Relaxed point defects in NaAl5BeLi4Mg4Zn5Te20 (P1)

Each is one defect in a periodic cell, named by the atoms that it adds and removes. Nearby atoms may have rearranged, and its site needn't be the most stable one. Unless it was free, the lattice is the bulk crystal's, which may come from another functional.

Mg in place of one Te atom (Al10Be2Li8Mg9Na2Te39Zn10, charge -4), loosely relaxed in r2SCAN:
80
Lattice="-0.015 -0.0068 12.1692 -14.1186 -0.0279 0.019 -0.0279 -14.1391 0.0095" pbc="T T T"
Al -7.103 -7.058 0.038
Mg -11.3 -8.503 0.116
Al -12.668 -4.354 0.052
Mg -2.814 -5.551 0.187
Te -11.84 -13.336 1.511
Te -7.864 -12.036 1.507
Te -3.479 -10.586 1.478
Te -10.738 -3.45 1.515
Te -6.303 -2.115 1.498
Te -13.601 -9.028 1.644
Te -9.057 -7.802 1.641
Te -5.125 -6.339 1.616
Te -2.336 -0.733 1.607
Te -0.518 -5.008 1.699
Zn -2.887 -12.701 3.029
Li -12.805 -11.272 3.01
Li -9.958 -5.526 3.047
Zn -8.486 -9.996 3.078
Li -4.234 -8.501 3.066
Be -14.101 -7.042 3.065
Zn -5.685 -4.149 3.14
Li -7.148 -0.05 3.129
Mg -13.851 -0.403 3.188
Zn -0.333 -2.888 4.005
Zn -11.962 -2.103 4.092
Te -2.007 -7.578 4.401
Te -0.808 -12.167 4.509
Te -6.347 -9.48 4.499
Te -12.114 -6.542 4.497
Te -7.835 -4.628 4.531
Te -3.465 -3.616 4.482
Te -4.972 -13.417 4.609
Te -10.605 -10.575 4.57
Te -9.318 -0.794 4.599
Mg -1.446 -9.886 5.893
Mg -12.794 -4.029 5.909
Al -13.814 -1.245 5.879
Al -11.407 -8.545 6.03
Na -7.072 -7.043 5.976
Al -2.743 -5.608 6.044
Al -5.664 -11.386 6.091
Al -8.503 -2.7 6.143
Mg -10.035 -12.817 6.224
Mg -4.155 -1.481 6.2
Te -3.646 -10.566 7.58
Te -13.399 -9.243 7.566
Te -9.398 -7.875 7.634
Te -4.729 -6.287 7.592
Te -0.762 -5.004 7.623
Te -10.476 -3.649 7.639
Te -12.242 -13.487 7.675
Te -1.967 -0.78 7.694
Te -7.677 -12.093 7.754
Te -6.514 -1.945 7.753
Zn -12.738 -11.362 9.044
Zn -4.206 -8.398 9.023
Li -2.83 -12.746 9.101
Zn -8.543 -9.907 9.096
Li -0.072 -7.124 9.141
Zn -9.951 -5.735 9.15
Li -5.644 -4.204 9.115
Zn -1.441 -2.903 9.112
Li -11.318 -1.47 9.122
Be -7.106 -14.127 9.189
Te -5.097 -13.562 10.522
Te -0.766 -11.639 10.536
Te -6.411 -9.063 10.546
Te -9.066 -0.566 10.526
Te -10.582 -10.679 10.618
Te -7.804 -5.116 10.601
Te -13.402 -2.51 10.574
Te -2.248 -7.755 10.704
Te -12.02 -6.402 10.658
Te -3.552 -3.437 10.698
Na -0.075 -14.137 11.904
Al -9.906 -12.762 12.15
Mg -5.691 -11.338 12.11
Mg -8.568 -2.857 12.148
Al -1.454 -9.78 12.17
Al -4.289 -1.379 12.164

Mg in place of one Te atom (Al10Be2Li8Mg9Na2Te39Zn10, charge +3, atomic moments summing to 0.3 μB), relaxed in r2SCAN:
80
Lattice="-0.015 -0.0068 12.1692 -14.1186 -0.0279 0.019 -0.0279 -14.1391 0.0095" pbc="T T T"
Al -1.446 -9.759 0.03
Al -12.671 -4.296 0.043
Al -9.757 -12.658 0.078
Mg -11.224 -8.501 0.146
Mg -2.846 -5.602 0.076
Na -13.618 -0.3 0.053
Te -7.665 -12.065 1.521
Te -6.217 -2.131 1.487
Te -2.155 -0.726 1.547
Li -0.378 -12.041 1.608
Te -3.407 -10.63 1.586
Te -8.998 -7.775 1.649
Te -5.07 -6.385 1.561
Te -10.706 -3.397 1.562
Te -13.543 -9.022 1.746
Te -0.56 -4.982 1.683
Te -11.674 -13.004 1.929
Zn -7.824 -9.816 2.718
Zn -5.633 -4.208 2.987
Zn -2.938 -12.821 3.058
Li -4.282 -8.494 3.141
Be -0.024 -6.981 3.138
Li -9.853 -5.541 3.131
Zn -1.444 -2.812 3.056
Zn -11.285 -1.285 3.063
Li -6.997 -0.075 3.092
Mg -12.449 -10.811 3.721
Te -2.017 -7.595 4.419
Te -12.104 -6.576 4.464
Te -7.683 -4.696 4.502
Te -3.493 -3.609 4.538
Te -13.418 -2.002 4.505
Te -4.93 -13.398 4.638
Te -0.726 -12.096 4.573
Te -9.175 -0.801 4.59
Te -6.359 -9.352 4.724
Al -5.616 -11.37 6.141
Mg -1.603 -9.812 6.064
Al -11.638 -8.57 6.119
Al -2.701 -5.656 6.071
Mg -12.63 -4.279 6.052
Al -8.387 -2.825 6.107
Al -0.02 -0.029 6.126
Mg -4.222 -1.444 6.236
Na -7.13 -6.937 6.284
Mg -9.74 -13.257 6.63
Te -9.55 -8 7.611
Te -0.705 -4.919 7.562
Te -10.408 -3.648 7.594
Te -12.21 -13.426 7.746
Te -3.659 -10.621 7.714
Te -13.545 -9.281 7.727
Te -4.641 -6.244 7.661
Te -1.966 -0.706 7.707
Te -6.527 -1.929 7.785
Te -7.587 -12.076 7.862
Zn -4.228 -8.398 9.034
Zn -8.532 -9.894 9.149
Zn -9.982 -5.788 9.145
Li -5.631 -4.181 9.141
Zn -1.367 -2.893 9.116
Li -11.204 -1.526 9.139
Li -0.031 -6.99 9.185
Be -7.056 -14.124 9.281
Li -2.726 -12.698 9.267
Zn -12.796 -11.294 9.261
Te -4.988 -13.62 10.538
Te -6.396 -9.053 10.549
Te -13.298 -2.52 10.481
Te -7.831 -5.108 10.554
Te -3.465 -3.426 10.633
Te -9.072 -0.514 10.614
Te -10.576 -10.699 10.677
Te -2.178 -7.819 10.675
Te -12 -6.38 10.757
Te -0.638 -11.854 10.888
Mg -5.545 -11.342 12.027
Mg -8.471 -2.848 12.12
Al -4.221 -1.438 12.147
Al -7.089 -7.028 12.156

Mg in place of one Te atom (Al10Be2Li8Mg9Na2Te39Zn10, charge -1, atomic moments summing to 0.4 μB), relaxed in r2SCAN:
80
Lattice="-0.015 -0.0068 12.1692 -14.1186 -0.0279 0.019 -0.0279 -14.1391 0.0095" pbc="T T T"
Al -12.74 -4.352 0.03
Al -1.391 -9.803 0.065
Mg -11.313 -8.475 0.144
Mg -2.92 -5.654 0.082
Te -11.779 -13.438 1.483
Te -7.824 -12.007 1.538
Te -10.676 -3.607 1.508
Te -6.326 -2.154 1.507
Te -3.369 -10.73 1.573
Te -9.065 -7.79 1.627
Te -5.165 -6.402 1.569
Te -0.608 -5.146 1.624
Te -13.556 -9.103 1.723
Te -2.321 -0.938 1.66
Zn -11.143 -1.44 2.935
Li -12.748 -11.408 3.05
Zn -5.734 -4.229 3.035
Zn -2.839 -12.902 3.093
Zn -8.478 -9.955 3.083
Li -4.249 -8.577 3.053
Be -14.099 -7.117 3.124
Li -7.065 -0.024 3.064
Li -9.943 -5.657 3.179
Zn -1.134 -3.077 3.342
Mg -13.699 -1.043 3.742
Te -2.002 -7.705 4.427
Te -6.357 -9.464 4.528
Te -12.222 -6.379 4.524
Te -3.537 -3.708 4.517
Te -4.956 -13.435 4.628
Te -0.648 -12.533 4.606
Te -10.642 -10.469 4.551
Te -7.809 -4.649 4.55
Te -9.23 -0.703 4.605
Mg -13.132 -3.303 5.704
Mg -1.41 -10.045 5.939
Al -11.456 -8.417 6.016
Al -5.671 -11.379 6.096
Na -7.023 -7.041 6.077
Al -2.708 -5.716 6.056
Al -8.525 -2.726 6.126
Mg -10.011 -12.661 6.184
Mg -4.181 -1.485 6.201
Al -13.916 -0.515 6.489
Te -0.69 -4.791 7.435
Te -10.649 -3.56 7.439
Te -3.631 -10.624 7.58
Te -13.428 -9.203 7.564
Te -9.444 -7.838 7.633
Te -4.646 -6.31 7.657
Te -6.542 -1.94 7.729
Te -7.677 -12.084 7.766
Te -12.085 -13.366 7.887
Te -2.058 -0.726 7.858
Zn -4.179 -8.464 9.035
Li -0.093 -6.982 9.037
Zn -10.075 -5.662 9.043
Zn -8.54 -9.873 9.097
Li -5.689 -4.214 9.072
Be -7.083 -14.124 9.192
Zn -12.748 -11.182 9.167
Zn -1.457 -2.942 9.175
Li -11.261 -1.521 9.183
Li -2.845 -12.642 9.25
Te -6.391 -9.085 10.546
Te -7.878 -5.116 10.508
Te -9.03 -0.577 10.529
Te -5.084 -13.588 10.575
Te -0.7 -11.69 10.632
Te -13.411 -2.468 10.601
Te -10.556 -10.657 10.666
Te -2.195 -7.836 10.684
Te -12.064 -6.374 10.659
Te -3.59 -3.482 10.66
Al -9.798 -12.758 12.144
Al -7.173 -7.066 12.14
Mg -8.512 -2.876 12.081
Na -0.096 -0.046 12.058
Mg -5.63 -11.335 12.158
Al -4.312 -1.457 12.17

Mg in place of one Te atom (Al10Be2Li8Mg9Na2Te39Zn10, charge -3, atomic moments summing to 0.3 μB), relaxed in r2SCAN:
80
Lattice="-0.015 -0.0068 12.1692 -14.1186 -0.0279 0.019 -0.0279 -14.1391 0.0095" pbc="T T T"
Na -14.103 -14.164 0.043
Al -9.874 -12.788 0.046
Al -1.388 -9.802 0.042
Al -12.712 -4.353 0.026
Al -4.276 -1.403 0.01
Mg -11.326 -8.465 0.106
Mg -2.858 -5.622 0.108
Te -10.618 -3.666 1.426
Te -7.818 -12.019 1.519
Te -3.39 -10.688 1.543
Te -6.334 -2.174 1.464
Te -9.065 -7.821 1.613
Te -5.148 -6.393 1.558
Te -0.57 -5.103 1.645
Te -11.685 -13.642 1.7
Te -13.557 -9.108 1.701
Te -2.314 -0.897 1.675
Li -12.753 -11.473 2.999
Zn -5.786 -4.237 3.04
Li -7.033 -0.039 3.037
Zn -2.809 -12.848 3.093
Zn -8.481 -9.992 3.078
Li -4.246 -8.556 3.062
Be -14.084 -7.101 3.095
Li -9.961 -5.67 3.133
Zn -11.314 -2.001 3.521
Zn -1.101 -3.002 3.595
Mg -13.681 -0.925 3.586
Te -2.014 -7.62 4.413
Te -10.637 -10.54 4.542
Te -6.366 -9.451 4.531
Te -12.193 -6.453 4.515
Te -3.624 -3.677 4.528
Te -4.95 -13.41 4.62
Te -0.724 -12.309 4.625
Te -7.841 -4.68 4.564
Te -9.113 -0.76 4.613
Mg -13.013 -3.175 5.399
Mg -1.459 -9.935 5.937
Al -11.456 -8.482 5.991
Al -5.685 -11.374 6.102
Na -7.012 -7.034 6.113
Al -2.687 -5.634 6.059
Mg -10.022 -12.768 6.152
Al -8.48 -2.737 6.177
Mg -4.201 -1.457 6.214
Al -14.038 -0.508 6.295
Te -0.632 -4.717 7.366
Te -10.603 -3.581 7.469
Te -3.658 -10.593 7.602
Te -13.433 -9.192 7.577
Te -9.45 -7.861 7.616
Te -4.62 -6.289 7.658
Te -12.164 -13.394 7.797
Te -7.7 -12.091 7.756
Te -6.504 -1.962 7.792
Te -2.09 -0.688 7.85
Li -0.109 -6.92 8.975
Zn -10.057 -5.659 9.036
Zn -12.755 -11.225 9.124
Zn -8.582 -9.89 9.094
Zn -4.194 -8.441 9.058
Li -5.631 -4.224 9.119
Zn -1.422 -2.909 9.136
Li -11.299 -1.514 9.143
Be -7.113 -14.119 9.193
Li -2.862 -12.633 9.259
Te -6.416 -9.084 10.535
Te -7.845 -5.144 10.491
Te -9.07 -0.558 10.512
Te -5.119 -13.57 10.56
Te -0.694 -11.721 10.641
Te -12.079 -6.374 10.616
Te -13.417 -2.435 10.628
Te -10.585 -10.68 10.669
Te -2.184 -7.815 10.677
Te -3.54 -3.455 10.677
Mg -8.522 -2.875 12.021
Mg -5.646 -11.324 12.143
Al -7.165 -7.071 12.145

Zn in place of one Te atom (Al10Be2Li8Mg8Na2Te39Zn11, charge +2), relaxed in r2SCAN:
80
Lattice="-0.015 -0.0068 12.1692 -14.1186 -0.0279 0.019 -0.0279 -14.1391 0.0095" pbc="T T T"
Mg -2.893 -5.653 0.05
Al -12.773 -4.27 0.04
Al -1.444 -9.831 0.058
Mg -11.395 -8.512 0.057
Na -13.991 -14.1 0.183
Te -7.646 -12.197 1.323
Te -9.103 -7.811 1.542
Te -10.741 -3.531 1.546
Te -6.321 -2.16 1.484
Te -3.475 -10.643 1.573
Te -5.14 -6.411 1.566
Te -2.337 -0.794 1.565
Te -11.621 -13.225 1.73
Te -13.607 -9.035 1.695
Te -0.629 -5.02 1.681
Zn -7.996 -9.956 2.39
Zn -2.906 -12.803 3.036
Zn -5.701 -4.225 2.993
Zn -1.508 -2.843 3.028
Zn -11.308 -1.374 2.958
Li -12.726 -11.202 3.141
Li -4.345 -8.508 3.124
Be -0.06 -7.047 3.082
Li -9.918 -5.614 3.13
Li -7.075 -0.091 3.086
Te -2.053 -7.628 4.416
Te -13.464 -2.037 4.447
Te -0.77 -12.18 4.484
Te -12.148 -6.579 4.453
Te -7.761 -4.74 4.501
Te -3.546 -3.654 4.53
Te -4.998 -13.402 4.579
Te -9.238 -0.841 4.572
Te -6.785 -9.525 4.664
Zn -9.458 -9.648 5.139
Mg -1.543 -9.927 5.953
Mg -12.692 -4.292 6.011
Al -0.11 -0.042 6.047
Al -5.738 -11.472 6.141
Al -11.458 -8.523 6.11
Al -2.71 -5.677 6.073
Al -8.455 -2.843 6.095
Mg -4.265 -1.448 6.171
Na -7.105 -6.962 6.262
Mg -9.873 -13.29 6.583
Te -3.744 -10.581 7.569
Te -13.451 -9.31 7.56
Te -4.66 -6.275 7.643
Te -0.726 -4.926 7.585
Te -10.492 -3.617 7.588
Te -12.307 -13.495 7.718
Te -6.555 -1.964 7.723
Te -2.025 -0.76 7.66
Te -9.512 -7.834 7.782
Te -7.706 -12.101 7.854
Zn -4.213 -8.409 9.037
Li -2.826 -12.695 9.106
Li -0.076 -7.101 9.091
Li -5.656 -4.201 9.088
Zn -12.871 -11.316 9.159
Zn -8.6 -9.884 9.195
Zn -10.023 -5.636 9.25
Zn -1.382 -2.887 9.151
Li -11.374 -1.556 9.156
Be -7.076 -0.056 9.221
Te -5.032 -13.681 10.465
Te -6.415 -9.071 10.521
Te -9.116 -0.618 10.488
Te -10.654 -10.75 10.636
Te -7.821 -5.078 10.573
Te -3.531 -3.473 10.615
Te -0.781 -11.789 10.677
Te -2.203 -7.865 10.675
Te -12.102 -6.32 10.702
Te -13.448 -2.345 10.665
Mg -5.491 -11.371 11.942
Al -9.82 -12.798 12.12
Al -7.124 -7.051 12.124
Mg -8.555 -2.861 12.124
Al -4.317 -1.497 12.13

Zn in place of one Te atom (Al10Be2Li8Mg8Na2Te39Zn11, charge +4), relaxed in r2SCAN:
80
Lattice="-0.015 -0.0068 12.1692 -14.1186 -0.0279 0.019 -0.0279 -14.1391 0.0095" pbc="T T T"
Al -12.77 -4.3 0.035
Al -1.444 -9.709 0.093
Mg -11.358 -8.432 0.097
Mg -2.91 -5.594 0.072
Na -14.109 -0.077 0.102
Te -7.673 -12.107 1.395
Te -6.33 -2.167 1.418
Te -10.706 -3.6 1.533
Te -11.586 -13.31 1.633
Te -3.425 -10.57 1.634
Te -9.07 -7.775 1.559
Te -5.123 -6.389 1.579
Te -2.376 -0.764 1.623
Te -13.596 -8.902 1.7
Te -0.627 -4.983 1.691
Zn -7.88 -9.787 2.604
Li -13.173 -11.333 2.71
Zn -5.646 -4.198 2.948
Zn -9.408 -13.146 2.969
Zn -1.563 -2.846 3.017
Zn -11.468 -1.583 2.956
Zn -2.92 -12.758 3.069
Be -0.103 -6.975 3.137
Li -4.351 -8.483 3.178
Li -9.879 -5.665 3.185
Li -6.917 -0.349 3.255
Te -2.071 -7.569 4.432
Te -7.759 -4.601 4.434
Te -0.803 -12.122 4.54
Te -12.16 -6.511 4.499
Te -3.563 -3.628 4.546
Te -13.557 -1.995 4.479
Te -4.979 -13.357 4.618
Te -6.499 -9.389 4.664
Te -9.433 -0.84 4.722
Mg -1.608 -9.844 5.966
Mg -12.701 -4.188 6.047
Al -0.154 -14.108 6.104
Al -5.655 -11.348 6.113
Na -7.106 -6.89 6.101
Al -2.738 -5.646 6.103
Al -8.298 -2.916 6.237
Mg -4.182 -1.399 6.163
Al -11.753 -7.997 6.554
Mg -9.826 -13.34 6.929
Te -4.714 -6.242 7.635
Te -0.731 -4.894 7.595
Te -10.439 -3.573 7.601
Te -3.698 -10.574 7.659
Te -13.581 -9.279 7.705
Te -9.461 -7.846 7.672
Te -2.006 -0.718 7.718
Te -12.35 -13.453 7.803
Te -7.616 -12.027 7.849
Te -6.457 -1.887 7.758
Zn -4.253 -8.372 9.021
Li -5.609 -4.169 9.11
Be -7.025 -14.075 9.212
Li -2.744 -12.655 9.19
Zn -8.566 -9.862 9.179
Li -0.165 -7.019 9.2
Zn -9.976 -5.681 9.217
Zn -1.36 -2.864 9.166
Li -11.358 -1.528 9.172
Zn -12.871 -11.298 9.264
Te -9.057 -0.565 10.418
Te -5.009 -13.601 10.521
Te -7.8 -5.064 10.533
Te -10.638 -10.652 10.627
Te -6.436 -9.04 10.556
Te -3.504 -3.418 10.63
Te -2.278 -7.807 10.696
Te -12.076 -6.315 10.666
Te -13.387 -2.372 10.652
Te -0.731 -11.737 10.828
Mg -5.293 -11.244 11.907
Al -9.759 -12.716 11.959
Al -7.114 -6.996 12.146
Mg -8.558 -2.867 12.062
Al -4.3 -1.449 12.133

Zn in place of one Te atom (Al10Be2Li8Mg8Na2Te39Zn11, charge -2), relaxed in r2SCAN:
80
Lattice="-0.015 -0.0068 12.1692 -14.1186 -0.0279 0.019 -0.0279 -14.1391 0.0095" pbc="T T T"
Al -1.42 -9.812 0.01
Mg -2.865 -5.619 0.035
Mg -11.337 -8.5 0.093
Al -9.897 -12.922 0.174
Na -14.063 -0.038 0.159
Te -6.344 -2.196 1.448
Te -3.449 -10.644 1.505
Te -5.124 -6.388 1.534
Te -10.667 -3.651 1.489
Te -7.832 -12.056 1.558
Te -9.051 -7.868 1.582
Te -0.596 -5.088 1.618
Te -2.385 -0.821 1.641
Te -13.589 -9.096 1.663
Te -11.709 -13.692 1.851
Li -12.748 -11.435 2.987
Be -14.121 -7.104 3.044
Li -9.855 -5.71 3.049
Zn -5.782 -4.252 3.023
Zn -2.878 -12.777 3.073
Zn -8.464 -10.001 3.103
Li -4.256 -8.536 3.065
Li -7.047 -0.082 3.055
Zn -1.276 -2.858 3.278
Zn -11.359 -1.967 3.579
Te -2.008 -7.576 4.403
Te -12.088 -6.606 4.401
Te -0.81 -12.039 4.531
Te -3.629 -3.629 4.487
Zn -13.671 -1.796 4.485
Te -4.98 -13.391 4.619
Te -10.63 -10.558 4.554
Te -6.369 -9.434 4.558
Te -7.811 -4.739 4.577
Te -9.129 -0.822 4.65
Mg -12.416 -3.979 5.444
Al -0.057 -14.139 6.037
Mg -1.504 -9.829 6.016
Al -2.65 -5.564 5.999
Al -5.7 -11.368 6.12
Al -11.419 -8.562 6.07
Mg -10.006 -12.78 6.159
Na -6.978 -7.054 6.209
Al -8.399 -2.781 6.184
Mg -4.183 -1.419 6.203
Te -0.549 -4.626 7.245
Te -3.686 -10.588 7.633
Te -13.424 -9.173 7.635
Te -10.491 -3.632 7.551
Te -12.213 -13.37 7.724
Te -9.429 -7.946 7.697
Te -4.542 -6.224 7.651
Te -2.028 -0.597 7.743
Te -7.708 -12.121 7.783
Te -6.472 -1.961 7.806
Li -0.102 -6.838 8.936
Zn -4.2 -8.412 9.032
Zn -1.316 -2.788 9.047
Zn -10.011 -5.753 9.107
Li -5.602 -4.21 9.145
Li -11.334 -1.485 9.091
Be -7.123 -14.142 9.225
Zn -12.782 -11.26 9.162
Zn -8.606 -9.993 9.201
Li -2.875 -12.647 9.267
Te -6.411 -9.094 10.528
Te -7.823 -5.155 10.517
Te -9.109 -0.597 10.534
Te -5.125 -13.594 10.574
Te -2.171 -7.82 10.63
Te -12.082 -6.375 10.629
Te -3.453 -3.412 10.608
Te -13.382 -2.391 10.637
Te -0.712 -11.774 10.674
Te -10.628 -10.807 10.767
Mg -5.685 -11.344 12.133
Al -7.143 -7.098 12.147
Mg -8.557 -2.905 12.054
Al -12.734 -4.346 12.188
Al -4.303 -1.446 12.16

Zn in place of one Te atom (Al10Be2Li8Mg8Na2Te39Zn11, charge -4), loosely relaxed in r2SCAN:
80
Lattice="-0.015 -0.0068 12.1692 -14.1186 -0.0279 0.019 -0.0279 -14.1391 0.0095" pbc="T T T"
Al -1.386 -9.86 0.045
Al -7.11 -7.069 0.031
Al -12.738 -4.34 0.021
Al -4.319 -1.365 0.037
Mg -11.309 -8.479 0.131
Mg -2.811 -5.595 0.132
Na -14.096 -0.176 0.383
Te -10.647 -3.579 1.394
Te -11.584 -13.368 1.522
Te -7.73 -12.007 1.487
Te -3.412 -10.679 1.527
Te -6.391 -2.17 1.461
Te -5.114 -6.375 1.596
Te -13.57 -9.085 1.699
Te -9.053 -7.806 1.652
Te -0.55 -5.05 1.686
Te -2.444 -0.924 1.763
Li -12.775 -11.432 3.026
Zn -11.415 -1.48 2.988
Zn -2.818 -12.821 3.092
Zn -8.448 -10.008 3.069
Li -4.217 -8.549 3.055
Be -14.117 -7.08 3.083
Li -10.01 -5.591 3.102
Zn -5.778 -4.2 3.065
Li -7.04 -0.038 3.066
Zn -1.046 -2.705 3.753
Te -2.033 -7.587 4.441
Te -10.603 -10.585 4.534
Te -6.325 -9.48 4.514
Te -12.166 -6.566 4.527
Te -7.877 -4.682 4.53
Zn -13.112 -1.881 4.487
Te -4.956 -13.401 4.639
Te -0.798 -12.11 4.587
Te -3.619 -3.676 4.561
Te -9.167 -0.761 4.563
Mg -12.953 -4.018 5.798
Al -0.034 -0.32 5.915
Mg -1.503 -9.874 5.988
Al -11.444 -8.589 6.037
Na -7.064 -7.069 5.998
Al -5.676 -11.384 6.123
Al -2.788 -5.65 6.104
Al -8.55 -2.741 6.122
Mg -10.062 -12.821 6.151
Mg -4.228 -1.465 6.209
Te -13.422 -9.253 7.632
Te -9.431 -7.869 7.603
Te -0.814 -4.945 7.642
Te -10.561 -3.649 7.577
Te -12.249 -13.429 7.706
Te -7.719 -12.085 7.728
Te -3.675 -10.593 7.66
Te -4.755 -6.325 7.655
Te -6.558 -1.974 7.741
Te -2.051 -0.719 7.732
Be -7.114 -14.121 9.135
Zn -12.758 -11.342 9.15
Zn -8.549 -9.881 9.067
Zn -4.225 -8.426 9.082
Li -0.091 -7.086 9.126
Zn -9.977 -5.708 9.103
Li -5.631 -4.201 9.119
Li -11.375 -1.488 9.103
Li -2.784 -12.698 9.237
Zn -1.449 -2.856 9.163
Te -9.068 -0.545 10.449
Te -5.118 -13.584 10.488
Te -7.791 -5.168 10.539
Te -10.547 -10.639 10.626
Te -6.422 -9.083 10.558
Te -0.65 -11.845 10.747
Te -2.212 -7.854 10.72
Te -12.042 -6.381 10.65
Te -3.564 -3.43 10.703
Te -13.45 -2.396 10.651
Mg -8.54 -2.867 11.985
Al -9.75 -12.718 12.11
Mg -5.588 -11.343 12.074

Zn in place of one Te atom (Al10Be2Li8Mg8Na2Te39Zn11, charge +3, atomic moments summing to 0.5 μB), relaxed in r2SCAN:
80
Lattice="-0.015 -0.0068 12.1692 -14.1186 -0.0279 0.019 -0.0279 -14.1391 0.0095" pbc="T T T"
Al -7.133 -7.079 0.033
Al -12.76 -4.266 0.025
Al -1.432 -9.773 0.057
Mg -11.346 -8.459 0.093
Mg -2.929 -5.616 0.08
Na -13.991 -14.158 0.232
Te -7.634 -12.17 1.372
Te -6.286 -2.187 1.447
Te -3.421 -10.615 1.593
Te -9.086 -7.905 1.635
Te -5.143 -6.409 1.603
Te -10.72 -3.59 1.553
Te -2.348 -0.76 1.584
Te -13.604 -8.928 1.676
Te -0.629 -4.982 1.673
Te -11.493 -13.258 1.76
Li -13.086 -11.296 2.813
Zn -8.098 -10.019 2.804
Zn -5.657 -4.212 3
Zn -1.53 -2.825 3.006
Zn -11.311 -1.513 3.007
Li -6.975 -0.168 3.049
Zn -2.958 -12.793 3.072
Li -4.346 -8.532 3.143
Be -0.105 -6.988 3.109
Li -9.858 -5.69 3.143
Zn -9.547 -12.356 3.419
Te -2.069 -7.574 4.427
Te -0.825 -12.132 4.52
Te -12.165 -6.507 4.48
Te -7.782 -4.592 4.471
Te -13.496 -1.976 4.452
Te -5.014 -13.401 4.623
Te -3.533 -3.622 4.551
Te -9.218 -0.836 4.554
Te -6.485 -9.441 4.663
Mg -1.611 -9.859 5.963
Mg -12.702 -4.177 6.036
Al -0.119 -14.104 6.088
Al -5.679 -11.391 6.147
Na -7.132 -6.934 6.084
Al -2.727 -5.644 6.101
Al -8.374 -2.822 6.217
Mg -4.208 -1.415 6.195
Mg -9.87 -12.912 6.31
Al -11.755 -7.99 6.538
Te -12.207 -13.401 7.635
Te -4.719 -6.26 7.612
Te -0.721 -4.897 7.603
Te -10.462 -3.593 7.614
Te -3.698 -10.595 7.661
Te -13.569 -9.291 7.693
Te -9.478 -7.871 7.693
Te -1.977 -0.719 7.705
Te -7.685 -12.092 7.816
Te -6.48 -1.94 7.786
Zn -4.25 -8.385 9.015
Li -5.65 -4.222 9.142
Li -11.342 -1.476 9.105
Be -7.092 -14.137 9.215
Li -2.78 -12.685 9.205
Zn -12.83 -11.354 9.214
Zn -8.581 -9.927 9.176
Li -0.16 -7.036 9.2
Zn -9.981 -5.682 9.227
Zn -1.347 -2.855 9.18
Te -5.063 -13.61 10.522
Te -6.443 -9.055 10.529
Te -9.087 -0.623 10.474
Te -7.828 -5.12 10.613
Te -3.503 -3.441 10.616
Te -10.634 -10.714 10.651
Te -2.276 -7.83 10.701
Te -12.082 -6.314 10.684
Te -13.382 -2.317 10.657
Te -0.708 -11.793 10.772
Al -9.736 -12.776 12.033
Mg -5.409 -11.259 11.959
Mg -8.539 -2.875 12.119
Al -4.299 -1.463 12.118

Zn in place of one Te atom (Al10Be2Li8Mg8Na2Te39Zn11, charge -3, atomic moments summing to 0.3 μB), loosely relaxed in r2SCAN:
80
Lattice="-0.015 -0.0068 12.1692 -14.1186 -0.0279 0.019 -0.0279 -14.1391 0.0095" pbc="T T T"
Al -1.4 -9.85 0.035
Al -12.716 -4.326 0.028
Mg -11.325 -8.483 0.11
Mg -2.856 -5.617 0.089
Al -4.251 -1.408 0.073
Na -14.108 -0.085 0.222
Te -10.637 -3.608 1.439
Te -7.78 -12.014 1.519
Te -3.404 -10.702 1.533
Te -6.345 -2.168 1.48
Te -11.634 -13.488 1.605
Te -9.064 -7.825 1.617
Te -5.141 -6.379 1.564
Te -0.571 -5.103 1.64
Te -13.572 -9.114 1.685
Te -2.343 -0.943 1.782
Li -12.746 -11.443 3.019
Li -4.239 -8.559 3.039
Zn -2.806 -12.843 3.108
Zn -8.451 -9.991 3.084
Be -14.125 -7.118 3.061
Li -9.943 -5.642 3.083
Zn -5.78 -4.222 3.054
Li -7.036 -0.034 3.064
Zn -11.382 -1.63 3.181
Zn -1.058 -3.046 3.646
Te -2.034 -7.597 4.423
Zn -13.38 -1.713 4.389
Te -6.34 -9.455 4.534
Te -12.159 -6.553 4.463
Te -4.953 -13.403 4.637
Te -0.782 -12.086 4.593
Te -10.614 -10.543 4.55
Te -7.854 -4.689 4.55
Te -3.619 -3.687 4.561
Te -9.154 -0.76 4.582
Mg -12.91 -3.974 5.604
Mg -1.509 -9.857 6.009
Al -11.441 -8.542 6.049
Al -0.035 -0.165 6.023
Al -5.683 -11.377 6.119
Na -7.041 -7.048 6.078
Al -2.754 -5.656 6.094
Al -8.515 -2.736 6.134
Mg -10.027 -12.785 6.154
Mg -4.213 -1.454 6.218
Te -0.729 -4.868 7.531
Te -10.6 -3.62 7.503
Te -13.422 -9.208 7.628
Te -9.441 -7.866 7.64
Te -12.22 -13.411 7.723
Te -3.679 -10.601 7.653
Te -4.693 -6.306 7.681
Te -7.7 -12.1 7.76
Te -6.54 -1.967 7.767
Te -2.048 -0.678 7.767
Zn -12.764 -11.294 9.139
Zn -8.572 -9.908 9.1
Zn -4.228 -8.446 9.077
Li -0.103 -7.015 9.094
Zn -10.032 -5.677 9.081
Li -5.625 -4.196 9.131
Zn -1.4 -2.851 9.132
Li -11.337 -1.491 9.114
Be -7.099 -14.135 9.198
Li -2.842 -12.68 9.257
Te -7.827 -5.141 10.51
Te -9.071 -0.561 10.489
Te -5.098 -13.602 10.572
Te -6.429 -9.089 10.553
Te -13.419 -2.396 10.644
Te -0.682 -11.797 10.682
Te -10.582 -10.686 10.658
Te -2.21 -7.851 10.695
Te -12.063 -6.365 10.651
Te -3.519 -3.424 10.678
Mg -8.523 -2.866 12.027
Mg -5.625 -11.341 12.12
Al -9.819 -12.772 12.183
Al -7.157 -7.071 12.161
